Relaxed structures from a DFT study of interstitial H in amorphous Ga-Zn oxide (Ga:Zn = 1:2)

They can include metastable forms and reference structures, such as a clean host or a free molecule. Learned potentials proposed many of the starting structures, and made any amorphous part.

A periodic cell (Ga24HO84Zn48, charge +1), relaxed in r2SCAN:
157
Lattice="12.6149 0 0 0 12.6149 0 0 0 12.6149" pbc="T T T"
Zn 6.24 1.23 0.238
Ga 1.219 7.223 0.172
Zn 4.065 5.791 0.288
O 11.241 0.596 0.699
O 4.585 12.579 0.654
O 1.447 0.066 0.897
Zn 11.966 2.435 0.924
Zn 6.614 4.062 0.918
O 8.287 0.718 1.019
O 0.948 3.523 1.005
O 8.608 4.451 1.04
Zn 10.526 6.843 0.967
O 12.307 7.581 1.106
O 4.411 9.231 1.141
O 9.018 8.013 1.183
O 5.572 5.535 1.366
O 2.486 6.621 1.371
Ga 8.076 11.499 1.536
Ga 3.068 0.271 1.661
Zn 4.974 10.869 1.771
Zn 12.489 0.007 1.977
O 6.304 2.344 2.118
Zn 3.304 8.296 2.306
O 3.195 1.942 2.521
O 9.356 10.643 2.514
Ga 1.595 2.908 2.622
O 6.565 11.412 2.572
O 0.019 1.951 2.824
Zn 8.746 5.169 2.809
Ga 0.042 8.281 2.763
Ga 9.418 8.761 2.802
O 1.611 9.155 2.801
Zn 8.074 1.959 2.906
O 3.158 11.603 2.986
O 10.233 6.388 3.085
Zn 5.22 5.676 3.203
Zn 2.114 6.029 3.246
Ga 4.902 2.284 3.3
O 11.166 9.026 3.464
O 3.787 6.953 3.691
Zn 10.802 10.98 3.706
O 12.512 11.889 3.742
O 1.705 4.264 3.857
O 7.13 5.773 3.871
Zn 1.546 10.731 3.864
O 8.873 3.529 4.008
O 0.423 6.895 4.03
O 4.699 3.945 4.061
O 8.532 0.625 4.162
Zn 6.92 12.216 4.256
O 8.48 8.548 4.41
O 5.242 0.817 4.482
Zn 12.332 1.064 4.521
Ga 11.336 6.226 4.528
Zn 3.884 11.999 4.716
Ga 7.257 7.292 4.887
O 11.544 4.412 5.033
Ga 10.132 3.208 5.334
Zn 3.782 8.06 5.265
Ga 0.72 3.98 5.383
O 3.831 10.07 5.364
Zn 7.657 4.488 5.458
O 0.876 2.167 5.627
O 10.89 1.572 5.746
O 5.751 8.007 5.659
O 0.787 9.963 5.689
O 10.345 11.078 5.651
Zn 9.38 0.242 5.821
Zn 0.667 7.986 5.778
O 7.209 11.097 5.832
Ga 4.718 3.918 5.894
Zn 8.737 9.879 5.851
Zn 5.658 9.947 6.034
O 6.403 3.157 6.188
O 11.375 7.069 6.223
O 2.676 12.429 6.174
Zn 5.276 1.318 6.374
O 3.707 2.527 6.471
O 7.662 6.291 6.464
O 2.371 7.459 6.473
Ga 11.955 10.769 6.545
Ga 2.24 1.483 6.707
O 4.401 5.501 6.709
O 9.152 3.721 6.833
Zn 2.458 10.574 6.789
O 1.097 4.917 6.918
Zn 9.29 7.047 7.21
Ga 2.682 5.884 7.322
Zn 5.839 6.715 7.279
H 11.305 8.598 7.259
Zn 7.763 2.42 7.417
O 8.485 0.555 7.542
Zn 12.059 1.525 7.456
O 0.007 12.19 7.512
O 8.738 8.896 7.595
O 11.474 9.411 7.778
Zn 7.038 11.703 7.827
O 5.567 0.355 7.92
Zn 12.022 6.062 7.896
O 5.772 10.152 7.956
O 1.316 1.959 8.236
O 2.719 9.685 8.438
O 10.094 6.129 8.635
Zn 9.968 4.099 8.687
O 10.651 2.046 8.771
O 5.417 7.755 8.839
Zn 1.236 3.87 8.87
Ga 4.444 9.404 8.929
O 10.409 11.599 8.895
Zn 7.12 8.915 8.953
Ga 9.649 9.908 8.983
Ga 9.514 0.622 9.105
O 2.691 5.279 9.087
O 7.118 2.336 9.205
O 11.954 4.33 9.263
O 0.319 7.055 9.344
Ga 12.192 11.845 9.315
O 7.952 10.681 9.401
Ga 5.595 1.314 9.477
O 4.09 2.306 9.678
Zn 12.19 8.732 9.828
Zn 2.375 1.481 9.905
O 5.912 4.964 9.882
Zn 4.156 4.198 10.146
Zn 2.174 10.317 10.234
O 0.273 10.456 10.229
Zn 2.244 6.816 10.282
Zn 9.397 6.951 10.283
O 10.263 8.758 10.276
Zn 11.843 2.498 10.369
Ga 7.099 3.698 10.416
O 8.825 4.346 10.389
O 12.257 0.581 10.516
Zn 5.892 6.767 10.534
Zn 12.026 5.758 10.607
O 7.615 7.757 10.691
O 4.234 10.055 10.682
O 2.536 12.32 10.678
O 1.183 2.895 10.751
O 5.968 0.218 10.95
O 8.991 0.523 10.859
Zn 7.587 11.713 10.998
O 4.131 6.942 11.311
Zn 4.311 11.919 11.386
O 1.86 8.411 11.524
O 1.033 5.711 11.693
O 10.488 5.961 11.83
Zn 0.905 12.606 11.75
O 6.716 2.918 12.019
O 3.549 4.152 12.011
Zn 3.854 8.707 12.042
O 10.599 2.811 12.109
Ga 1.771 4.021 12.069
Ga 9.529 4.358 12.091
Zn 8.197 8.796 12.236
Ga 9.712 1.06 12.438
O 7.77 10.618 12.56

A periodic cell (Ga24HO84Zn48, charge +1), relaxed in HSE06:
157
Lattice="12.6149 0 0 0 12.6149 0 0 0 12.6149" pbc="T T T"
Zn 6.245 1.235 0.239
Ga 1.204 7.203 0.18
Zn 4.059 5.792 0.279
O 11.218 0.598 0.713
O 4.58 12.571 0.656
O 1.455 0.044 0.881
Zn 11.95 2.436 0.933
Zn 6.618 4.06 0.928
O 8.279 0.712 1.009
O 0.954 3.496 0.988
O 8.612 4.453 1.048
Zn 10.514 6.836 0.983
O 12.296 7.569 1.11
O 4.392 9.233 1.128
O 9.002 8.004 1.206
O 5.561 5.527 1.363
O 2.474 6.614 1.372
Ga 8.07 11.503 1.538
Ga 3.064 0.266 1.656
Zn 4.979 10.862 1.758
Zn 12.499 0.012 1.956
O 6.305 2.343 2.133
Zn 3.289 8.295 2.294
O 3.195 1.936 2.513
O 9.352 10.649 2.51
Ga 1.599 2.905 2.606
O 6.566 11.394 2.576
O 0.027 1.95 2.812
Zn 8.752 5.164 2.824
Ga 0.026 8.271 2.759
Ga 9.402 8.778 2.805
O 1.59 9.147 2.792
Zn 8.07 1.965 2.928
O 3.137 11.609 2.984
O 10.251 6.36 3.096
Zn 5.22 5.672 3.198
Zn 2.113 6.032 3.25
Ga 4.897 2.278 3.301
O 11.152 9.02 3.45
O 3.786 6.959 3.682
Zn 10.799 10.969 3.71
O 12.496 11.894 3.721
O 1.694 4.261 3.837
Zn 1.52 10.732 3.834
O 7.129 5.774 3.877
O 8.882 3.531 4.029
O 0.419 6.9 4.032
O 4.696 3.936 4.063
O 8.525 0.623 4.168
Zn 6.92 12.206 4.257
O 8.476 8.546 4.413
O 5.237 0.815 4.482
Zn 12.328 1.069 4.505
Ga 11.348 6.217 4.538
Zn 3.875 11.998 4.704
Ga 7.261 7.287 4.89
O 11.554 4.408 5.045
Zn 3.793 8.057 5.259
Ga 10.14 3.216 5.351
Ga 0.731 3.972 5.372
O 3.856 10.07 5.354
Zn 7.663 4.486 5.469
O 0.888 2.162 5.604
O 10.896 1.578 5.741
O 5.759 7.996 5.664
O 0.783 9.967 5.683
O 10.353 11.076 5.654
Zn 9.387 0.244 5.821
Zn 0.674 7.986 5.777
O 7.215 11.09 5.834
Ga 4.721 3.914 5.892
Zn 8.743 9.876 5.858
Zn 5.671 9.932 6.05
O 6.401 3.159 6.191
O 11.381 7.062 6.23
O 2.696 12.438 6.182
Zn 5.257 1.321 6.375
O 3.701 2.534 6.467
O 7.673 6.293 6.461
O 2.378 7.45 6.465
Ga 11.958 10.766 6.548
Ga 2.239 1.487 6.694
O 4.404 5.491 6.711
O 9.158 3.719 6.845
Zn 2.472 10.57 6.757
O 1.122 4.902 6.898
Zn 9.292 7.052 7.218
Ga 2.686 5.878 7.312
Zn 5.842 6.705 7.278
H 11.321 8.603 7.278
Zn 7.758 2.421 7.425
O 8.499 0.563 7.545
Zn 12.057 1.519 7.454
O 0.002 12.184 7.515
O 8.754 8.901 7.607
O 11.486 9.419 7.783
Zn 7.046 11.708 7.822
O 5.588 0.368 7.919
Zn 12.002 6.078 7.919
O 5.786 10.153 7.968
O 1.314 1.963 8.217
O 2.749 9.685 8.406
Zn 9.959 4.109 8.704
O 10.074 6.142 8.657
O 10.661 2.037 8.778
Zn 1.225 3.88 8.847
O 5.438 7.762 8.834
Ga 4.46 9.397 8.927
O 10.416 11.601 8.902
Zn 7.135 8.927 8.968
Ga 9.66 9.913 8.991
Ga 9.521 0.62 9.107
O 2.685 5.29 9.077
O 7.113 2.346 9.21
O 11.945 4.344 9.243
Ga 12.19 11.852 9.315
O 0.303 7.063 9.362
O 7.968 10.691 9.402
Ga 5.601 1.317 9.478
O 4.099 2.308 9.67
Zn 2.375 1.503 9.891
O 5.915 4.967 9.898
Zn 12.211 8.75 9.876
Zn 4.155 4.201 10.14
Zn 2.206 10.381 10.154
O 0.306 10.484 10.236
Zn 2.229 6.806 10.293
Zn 9.403 6.981 10.304
O 10.282 8.777 10.284
Zn 11.848 2.486 10.368
Ga 7.094 3.697 10.425
O 8.82 4.325 10.404
O 12.272 0.575 10.522
Zn 5.886 6.773 10.532
Zn 12.017 5.751 10.611
O 1.179 2.91 10.726
O 7.614 7.77 10.709
O 4.221 10.058 10.668
O 2.556 12.342 10.658
O 5.974 0.221 10.947
O 9.003 0.523 10.858
Zn 7.599 11.715 11.002
O 4.127 6.954 11.311
Zn 4.322 11.922 11.384
O 1.829 8.388 11.537
O 1.014 5.696 11.702
Zn 0.92 12.542 11.732
O 10.475 5.959 11.838
O 6.7 2.925 12.022
O 3.534 4.159 12
Zn 3.806 8.718 12.03
O 10.591 2.812 12.118
Ga 1.763 4.014 12.057
Ga 9.525 4.357 12.097
Zn 8.156 8.793 12.276
Ga 9.708 1.06 12.44
O 7.753 10.622 12.569

A periodic cell (Ga24O84Zn48), relaxed in r2SCAN:
156
Lattice="12.6149 0 0 0 12.6149 0 0 0 12.6149" pbc="T T T"
Zn 6.173 1.244 0.224
Ga 1.251 7.264 0.166
Zn 4.082 5.795 0.271
O 11.285 0.546 0.591
O 4.569 12.561 0.646
Zn 12.007 2.388 0.867
Zn 6.601 4.045 0.917
O 1.434 12.551 0.889
O 0.977 3.478 0.957
O 8.59 4.419 1.026
Zn 10.564 6.833 0.986
O 8.354 0.783 1.081
O 12.343 7.613 1.102
O 9.138 8.116 1.095
O 4.424 9.246 1.166
O 5.561 5.511 1.378
O 2.513 6.647 1.36
Ga 8.153 11.541 1.508
Ga 3.04 0.213 1.657
Zn 5.017 10.88 1.77
Zn 12.457 12.579 1.953
O 6.288 2.318 2.107
Zn 3.319 8.307 2.324
O 3.18 1.9 2.497
O 9.415 10.724 2.547
O 6.623 11.443 2.522
Ga 1.589 2.877 2.595
Ga 9.425 8.843 2.735
O 0.007 1.914 2.772
Zn 8.75 5.137 2.795
Ga 0.054 8.269 2.783
Zn 8.093 1.951 2.888
O 1.625 9.14 2.856
O 10.285 6.296 3.017
O 3.174 11.579 3.009
Zn 5.219 5.658 3.214
Zn 2.12 6.036 3.225
Ga 4.883 2.258 3.283
O 11.162 9.001 3.463
O 3.794 6.942 3.695
O 12.541 11.871 3.727
O 1.7 4.265 3.784
Zn 10.855 10.935 3.806
O 7.141 5.766 3.853
Zn 1.549 10.71 3.92
O 8.895 3.516 4
O 4.678 3.918 4.05
O 0.428 6.871 4.026
O 8.515 0.674 4.23
Zn 6.934 12.218 4.236
O 8.468 8.578 4.333
O 5.231 0.799 4.472
Zn 12.37 1.038 4.509
Ga 11.362 6.138 4.478
Zn 3.868 11.987 4.747
Ga 7.273 7.305 4.848
O 11.588 4.333 4.987
Ga 10.154 3.171 5.323
Ga 0.773 3.946 5.343
Zn 3.756 8.049 5.269
O 3.781 10.051 5.392
O 1.011 2.136 5.474
Zn 7.702 4.518 5.47
O 5.754 8.014 5.614
O 10.331 11.047 5.714
Zn 9.412 0.23 5.846
O 10.948 1.552 5.764
Zn 0.569 7.951 5.844
O 0.713 9.92 5.763
Zn 8.698 9.878 5.828
O 7.17 11.101 5.816
Ga 4.731 3.914 5.885
Zn 5.627 9.941 6.04
O 6.424 3.174 6.157
O 11.337 6.971 6.171
O 2.676 12.408 6.215
Zn 5.308 1.315 6.355
O 7.723 6.338 6.428
O 3.743 2.52 6.502
O 2.333 7.454 6.465
Ga 2.257 1.485 6.691
O 4.434 5.513 6.68
Ga 11.879 10.632 6.718
O 9.17 3.713 6.812
Zn 2.394 10.551 6.822
O 1.189 4.854 6.87
Zn 9.421 7.176 7.102
Zn 5.888 6.74 7.243
Ga 2.713 5.885 7.294
Zn 7.756 2.43 7.401
O 8.49 0.581 7.545
Zn 12.041 1.467 7.505
O 8.685 8.924 7.57
O 12.588 12.147 7.552
Zn 7.038 11.7 7.826
O 5.573 0.358 7.909
Zn 11.952 6.201 7.954
O 11.377 9.479 8.044
O 5.748 10.154 7.954
O 1.276 1.982 8.175
O 2.684 9.665 8.477
O 10.026 6.179 8.609
Zn 9.97 4.148 8.659
O 10.643 2.104 8.79
Zn 1.21 3.912 8.798
O 5.378 7.74 8.8
Zn 7.123 8.921 8.95
Ga 4.429 9.392 8.928
Ga 9.687 9.932 8.935
Ga 9.477 0.704 9.134
O 2.689 5.327 9.073
O 10.357 11.697 9.071
O 7.066 2.36 9.178
O 11.942 4.422 9.216
O 0.274 7.133 9.409
O 7.951 10.706 9.371
Ga 12.161 11.834 9.353
Ga 5.545 1.327 9.461
O 4.016 2.281 9.675
Zn 12.097 8.823 9.839
Zn 2.263 1.454 9.911
O 5.893 4.962 9.882
Zn 4.135 4.185 10.115
Zn 9.324 6.92 10.242
Zn 2.247 6.853 10.266
Zn 2.151 10.255 10.283
Zn 11.857 2.53 10.36
Ga 7.085 3.7 10.413
O 8.811 4.354 10.388
O 10.11 8.834 10.434
O 0.238 10.532 10.438
O 12.404 0.65 10.451
Zn 5.903 6.782 10.506
Zn 12.03 5.784 10.632
O 7.599 7.782 10.629
O 1.179 2.992 10.677
O 4.271 10.042 10.682
O 2.534 12.289 10.66
O 5.948 0.233 10.939
O 8.906 0.672 10.875
Zn 7.593 11.76 10.957
O 4.148 6.949 11.306
Zn 4.297 11.914 11.358
O 1.915 8.449 11.527
O 1.05 5.748 11.699
Zn 0.857 12.383 11.74
O 10.484 5.964 11.837
O 6.673 2.915 12.006
Ga 1.782 4.048 12.039
O 3.56 4.16 11.994
Zn 8.64 8.96 11.983
O 10.62 2.829 12.105
Ga 9.53 4.366 12.087
Zn 3.932 8.706 12.054
Ga 9.716 1.091 12.44
O 7.972 10.7 12.504

A periodic cell (Ga24HO84Zn48, charge -1), relaxed in r2SCAN:
157
Lattice="12.6149 0 0 0 12.6149 0 0 0 12.6149" pbc="T T T"
Zn 6.24 1.259 0.207
Ga 1.235 7.282 0.179
Zn 4.056 5.831 0.305
O 11.235 0.595 0.61
O 4.576 12.569 0.643
Zn 11.958 2.442 0.871
O 0.988 3.442 0.904
Zn 6.552 4.059 0.871
O 8.521 4.388 0.949
Zn 10.578 6.862 0.922
O 1.438 12.567 0.896
O 8.298 0.816 1.002
O 12.325 7.776 1.041
O 9.11 8.13 1.067
O 4.395 9.265 1.188
O 5.531 5.513 1.401
O 2.474 6.673 1.388
Ga 8.145 11.59 1.458
Ga 3.049 0.22 1.663
Zn 5.035 10.889 1.758
Zn 12.432 12.601 1.926
O 6.301 2.327 2.103
Zn 3.297 8.323 2.351
O 9.489 10.813 2.417
O 3.189 1.906 2.502
O 6.644 11.439 2.504
Ga 1.588 2.882 2.56
O 10.515 5.887 2.6
O 12.611 1.933 2.747
Zn 8.769 5.083 2.727
Ga 9.327 8.958 2.664
Ga 12.603 8.272 2.793
Zn 8.087 1.962 2.917
O 1.593 9.087 2.965
O 3.16 11.57 3.002
Ga 4.899 2.26 3.287
Zn 5.291 5.686 3.258
Zn 2.084 6.072 3.252
O 11.06 8.972 3.431
O 1.684 4.288 3.727
O 3.796 6.927 3.684
O 12.518 11.867 3.696
O 7.226 5.742 3.825
Zn 10.833 10.923 3.804
Zn 1.535 10.737 3.91
O 8.932 3.481 4.024
O 4.726 3.916 4.067
O 0.274 6.876 4.073
O 8.569 0.608 4.161
O 8.264 8.783 4.18
Zn 6.971 12.175 4.226
Ga 11.14 6.098 4.302
O 5.271 0.766 4.441
Zn 12.365 1.044 4.474
Zn 3.921 11.952 4.728
Ga 7.591 7.209 4.897
O 11.617 4.399 5.056
Zn 3.94 8.031 5.246
Ga 0.794 3.957 5.308
O 9.702 6.664 5.251
O 1.039 2.133 5.392
Ga 10.207 3.216 5.358
Zn 7.717 4.478 5.441
O 3.881 10.043 5.389
O 5.92 7.971 5.566
O 10.962 1.552 5.748
O 10.362 11.012 5.726
Zn 9.425 0.221 5.819
Zn 0.792 7.921 5.807
Zn 8.73 9.813 5.821
O 0.748 9.902 5.76
O 7.238 11.114 5.834
Ga 4.784 3.858 5.904
Zn 5.754 9.869 5.995
O 6.477 3.076 6.129
O 2.643 12.388 6.127
Zn 5.383 1.258 6.336
O 2.528 7.442 6.448
O 3.803 2.432 6.455
Ga 2.268 1.481 6.624
O 7.504 6.146 6.552
H 12.209 7.027 6.559
O 4.468 5.422 6.733
Ga 11.911 10.586 6.727
O 1.417 4.675 6.84
Zn 2.45 10.551 6.779
O 9.234 3.739 6.862
Zn 9.23 6.907 7.104
Zn 5.814 6.75 7.238
Ga 2.765 5.852 7.299
Zn 7.835 2.45 7.415
O 8.507 0.565 7.522
Zn 12.068 1.428 7.479
O 8.7 8.84 7.568
O 12.611 12.085 7.585
Zn 7.053 11.69 7.816
O 5.591 0.343 7.93
O 5.76 10.139 7.922
O 1.288 1.947 8.122
Zn 11.807 7.436 8.056
O 11.394 9.404 8.06
O 2.677 9.712 8.468
Zn 10.107 4.263 8.6
O 10.195 6.36 8.632
O 10.678 2.035 8.735
Zn 1.136 3.951 8.738
O 5.319 7.755 8.803
Zn 7.112 8.895 8.892
Ga 4.425 9.42 8.908
Ga 9.686 9.875 8.936
Ga 9.514 0.666 9.096
O 2.644 5.412 9.106
O 10.377 11.633 9.054
O 7.1 2.394 9.165
O 7.961 10.675 9.349
O 11.901 4.304 9.382
Ga 12.162 11.866 9.385
Ga 5.586 1.362 9.45
O 4.068 2.334 9.636
O 0.221 7.368 9.678
Zn 2.325 1.504 9.837
O 5.87 5.005 9.874
Zn 4.111 4.231 10.112
Zn 11.866 2.545 10.345
O 8.806 4.468 10.326
Zn 2.237 6.918 10.302
Zn 9.289 6.885 10.276
Zn 2.174 10.327 10.258
Ga 7.09 3.759 10.373
Zn 12.058 8.944 10.438
O 12.364 0.679 10.49
Zn 5.862 6.814 10.503
O 10.09 8.884 10.519
O 1.26 3 10.615
Zn 12.032 5.805 10.559
O 7.582 7.789 10.602
O 0.275 10.649 10.56
O 2.559 12.35 10.629
O 4.266 10.082 10.668
O 8.929 0.641 10.833
O 5.97 0.257 10.928
Zn 7.594 11.756 10.914
O 4.133 6.999 11.347
Zn 4.313 11.959 11.35
O 1.904 8.518 11.581
O 1.032 5.766 11.714
Zn 0.905 12.47 11.735
O 10.464 6.004 11.783
O 6.635 2.944 11.945
Ga 1.783 4.063 11.998
O 3.563 4.206 11.997
Ga 9.516 4.403 12.048
Zn 8.558 8.963 11.986
O 10.585 2.857 12.085
Zn 3.911 8.767 12.064
Ga 9.7 1.131 12.399
O 7.892 10.706 12.484

A periodic cell (Ga24HO84Zn48, charge -1), relaxed in HSE06:
157
Lattice="12.6149 0 0 0 12.6149 0 0 0 12.6149" pbc="T T T"
Zn 6.253 1.264 0.204
Ga 1.229 7.267 0.182
Zn 4.05 5.828 0.297
O 11.209 0.609 0.638
O 4.57 12.558 0.646
Zn 11.938 2.454 0.89
O 0.987 3.432 0.898
Zn 6.56 4.057 0.879
Zn 10.57 6.86 0.928
O 1.446 12.57 0.884
O 8.29 0.805 0.991
O 8.523 4.397 0.953
O 12.321 7.766 1.037
O 9.1 8.125 1.083
O 4.387 9.261 1.181
O 5.523 5.507 1.393
O 2.465 6.667 1.388
Ga 8.145 11.588 1.461
Ga 3.05 0.218 1.662
Zn 5.05 10.881 1.732
Zn 12.447 12.611 1.91
O 6.302 2.326 2.112
Zn 3.284 8.321 2.341
O 9.476 10.804 2.425
O 3.194 1.905 2.492
Ga 1.595 2.883 2.547
O 6.648 11.423 2.503
O 10.526 5.879 2.603
O 0.009 1.935 2.744
Zn 8.778 5.086 2.736
Ga 9.317 8.955 2.673
Ga 12.594 8.259 2.785
Zn 8.084 1.966 2.932
O 1.575 9.082 2.952
O 3.133 11.582 3.007
Zn 5.289 5.684 3.246
Ga 4.898 2.256 3.288
Zn 2.083 6.07 3.253
O 11.056 8.965 3.416
O 1.685 4.28 3.719
O 3.794 6.932 3.676
O 12.504 11.871 3.68
O 7.223 5.746 3.827
Zn 10.836 10.909 3.801
Zn 1.512 10.735 3.885
O 8.94 3.484 4.034
O 4.73 3.909 4.067
O 0.27 6.877 4.069
O 8.557 0.61 4.167
O 8.271 8.767 4.195
Zn 6.969 12.167 4.224
Ga 11.147 6.088 4.303
O 5.265 0.766 4.441
Zn 12.363 1.049 4.464
Zn 3.905 11.957 4.722
Ga 7.571 7.207 4.9
O 11.626 4.389 5.049
Zn 3.937 8.031 5.24
Ga 0.799 3.948 5.297
O 9.714 6.646 5.252
O 1.04 2.127 5.393
Ga 10.213 3.222 5.365
Zn 7.73 4.483 5.449
O 3.892 10.045 5.383
O 5.913 7.966 5.574
O 10.962 1.556 5.738
O 10.369 11.01 5.724
Zn 9.429 0.221 5.816
Zn 0.794 7.928 5.801
Zn 8.734 9.813 5.828
O 0.745 9.91 5.761
O 7.238 11.106 5.832
Ga 4.788 3.86 5.9
Zn 5.752 9.863 6.011
O 6.478 3.087 6.134
O 2.665 12.399 6.149
Zn 5.371 1.272 6.337
O 3.799 2.445 6.448
O 2.526 7.432 6.44
O 7.506 6.154 6.548
Ga 2.271 1.488 6.621
H 12.206 7.034 6.565
O 4.461 5.416 6.734
Ga 11.911 10.589 6.732
O 1.416 4.672 6.825
Zn 2.46 10.55 6.764
O 9.242 3.736 6.866
Zn 9.232 6.914 7.096
Zn 5.808 6.739 7.238
Ga 2.757 5.845 7.289
Zn 7.835 2.452 7.42
O 8.52 0.571 7.525
Zn 12.069 1.422 7.473
O 8.709 8.844 7.578
O 12.602 12.083 7.594
Zn 7.06 11.694 7.808
O 5.613 0.36 7.927
O 5.764 10.148 7.933
O 1.291 1.95 8.115
Zn 11.804 7.446 8.077
O 11.393 9.411 8.059
O 2.7 9.706 8.451
Zn 10.102 4.277 8.61
O 10.186 6.366 8.633
O 10.689 2.021 8.735
Zn 1.129 3.954 8.73
O 5.346 7.769 8.802
Zn 7.125 8.907 8.901
Ga 4.438 9.419 8.912
Ga 9.695 9.875 8.945
Ga 9.524 0.66 9.095
O 2.635 5.414 9.094
O 10.381 11.629 9.062
O 7.1 2.405 9.169
O 7.973 10.684 9.347
O 11.899 4.302 9.384
Ga 12.158 11.869 9.392
Ga 5.598 1.364 9.451
O 4.084 2.334 9.632
O 0.209 7.369 9.699
Zn 2.338 1.518 9.825
O 5.872 5.007 9.886
Zn 4.113 4.231 10.112
Zn 2.188 10.352 10.216
Zn 11.868 2.536 10.34
O 8.802 4.46 10.336
Zn 2.226 6.907 10.31
Zn 9.301 6.904 10.283
Ga 7.088 3.762 10.377
O 12.355 0.668 10.506
Zn 5.863 6.819 10.502
O 10.097 8.893 10.528
Zn 12.067 8.949 10.473
O 0.294 10.652 10.548
O 1.257 2.995 10.611
Zn 12.027 5.798 10.566
O 7.588 7.794 10.614
O 2.57 12.361 10.614
O 4.255 10.083 10.664
O 8.941 0.64 10.83
O 5.974 0.259 10.927
Zn 7.607 11.758 10.917
O 4.13 7.003 11.343
Zn 4.318 11.963 11.347
O 1.888 8.505 11.593
O 1.026 5.754 11.72
Zn 0.925 12.453 11.721
O 10.455 6 11.788
O 6.629 2.952 11.945
Ga 1.775 4.054 11.993
O 3.547 4.207 11.99
Zn 8.542 8.96 12.004
O 10.574 2.86 12.096
Ga 9.51 4.403 12.051
Zn 3.884 8.769 12.058
Ga 9.696 1.133 12.399
O 7.888 10.707 12.489

A periodic cell (Ga24O84Zn48), relaxed in r2SCAN:
156
Lattice="12.6149 0 0 0 12.6149 0 0 0 12.6149" pbc="T T T"
Zn 6.244 1.246 0.203
Zn 4.114 5.833 0.238
Ga 1.205 7.036 0.34
O 11.208 0.536 0.572
O 4.562 12.55 0.656
Zn 11.945 2.385 0.835
O 1.032 3.289 0.869
Zn 6.561 4.026 0.865
O 1.42 12.539 0.88
O 8.25 0.781 0.985
O 8.537 4.314 0.985
Zn 10.524 6.789 1
O 9.12 8.116 1.063
O 12.334 7.522 1.247
O 4.152 9.309 1.152
O 5.59 5.535 1.344
O 2.582 6.563 1.443
Ga 8.096 11.556 1.451
Ga 3.027 0.188 1.662
Zn 5.018 10.819 1.72
Zn 12.395 12.564 1.892
O 6.277 2.33 2.106
Zn 3.244 8.289 2.406
O 9.445 10.795 2.397
O 3.154 1.863 2.534
O 6.594 11.385 2.503
Ga 1.529 2.802 2.58
O 12.526 1.908 2.727
O 10.422 5.933 2.741
Ga 9.309 8.941 2.668
Zn 8.765 4.99 2.76
Zn 8.047 1.919 2.928
Ga 12.532 8.092 2.961
O 3.074 11.52 2.988
Zn 2.626 5.725 3.223
Zn 5.469 5.705 3.209
Ga 4.87 2.256 3.285
O 1.572 8.849 3.319
O 11.043 9.006 3.412
O 1.563 4.299 3.656
O 3.988 6.946 3.691
O 12.483 11.857 3.662
Zn 1.474 10.727 3.849
Zn 10.78 10.944 3.774
O 7.286 5.726 3.887
O 4.65 3.962 4.002
O 8.556 0.555 4.142
O 8.893 3.417 4.053
O 8.256 8.771 4.189
Zn 6.956 12.12 4.227
O 5.263 0.757 4.42
O 0.054 6.882 4.414
Zn 12.318 1.029 4.459
Ga 10.994 6.082 4.463
Zn 3.932 11.927 4.658
Ga 7.652 7.19 4.978
O 11.515 4.369 5.121
O 1.014 2.184 5.291
Ga 0.712 4.014 5.279
Zn 4.07 8.015 5.294
Ga 10.157 3.13 5.385
O 9.62 6.744 5.422
Zn 1.135 8.122 5.436
O 3.961 10.045 5.368
Zn 7.705 4.437 5.49
O 6.006 7.973 5.672
O 0.797 10.011 5.735
O 10.36 11.006 5.705
Zn 9.373 0.166 5.822
O 10.941 1.487 5.765
Zn 8.768 9.763 5.848
Ga 4.768 3.877 5.856
O 7.292 11.106 5.86
Zn 5.803 9.883 6.043
O 6.428 3.047 6.087
O 2.685 12.445 6.073
Zn 5.293 1.233 6.33
O 3.764 2.468 6.39
O 2.583 7.478 6.448
Ga 2.225 1.526 6.529
O 7.445 6.048 6.633
O 4.43 5.428 6.705
Zn 2.505 10.623 6.702
Ga 11.924 10.61 6.676
O 1.326 4.761 6.803
O 9.19 3.68 6.882
Ga 2.728 5.862 7.278
Zn 5.79 6.701 7.313
Zn 9.08 6.861 7.272
Zn 7.763 2.402 7.401
O 8.492 0.546 7.538
Zn 12.043 1.4 7.486
O 8.694 8.815 7.628
O 0.009 12.076 7.589
Zn 7.07 11.683 7.843
O 5.606 0.35 7.924
O 11.371 9.364 7.913
O 1.26 1.984 8.043
O 5.777 10.151 7.978
Zn 11.578 7.562 8.393
O 2.711 9.744 8.358
Zn 10.081 4.171 8.615
O 10.658 2.013 8.739
Zn 1.095 3.97 8.7
O 10.164 6.292 8.695
O 5.308 7.76 8.842
Zn 7.118 8.896 8.93
Ga 4.419 9.407 8.914
Ga 9.728 9.833 8.991
O 10.385 11.594 9.025
Ga 9.511 0.63 9.097
O 2.629 5.375 9.075
O 7.087 2.428 9.168
Ga 5.594 1.367 9.447
O 11.876 4.272 9.389
O 7.998 10.644 9.391
Ga 12.151 11.831 9.383
O 4.096 2.378 9.554
Zn 2.356 1.574 9.72
O 0.272 7.267 9.703
O 5.866 5.069 9.922
Zn 2.224 10.668 9.947
Zn 4.112 4.256 10.046
Zn 11.866 2.515 10.34
Ga 7.066 3.788 10.378
O 8.79 4.487 10.359
Zn 2.188 6.821 10.36
Zn 9.261 6.794 10.376
O 12.336 0.652 10.476
O 10.262 8.818 10.523
O 0.376 10.649 10.504
O 1.262 2.971 10.571
Zn 12.032 5.72 10.62
Zn 5.811 6.877 10.565
O 7.598 7.784 10.634
O 2.594 12.486 10.601
O 4.121 10.106 10.655
O 8.911 0.605 10.822
Zn 12.38 8.851 10.776
O 5.957 0.254 10.924
Zn 7.571 11.735 10.923
O 4.011 7.076 11.331
Zn 4.309 11.967 11.376
Zn 0.924 12.53 11.713
O 1.023 5.625 11.769
O 10.474 5.946 11.848
O 1.593 8.39 11.764
O 6.641 2.929 11.936
Ga 1.837 3.945 11.99
O 3.603 4.203 11.953
Zn 3.575 8.838 12.038
Zn 8.612 8.956 11.983
O 10.571 2.807 12.071
Ga 9.509 4.346 12.073
Ga 9.668 1.087 12.394
O 7.859 10.664 12.48
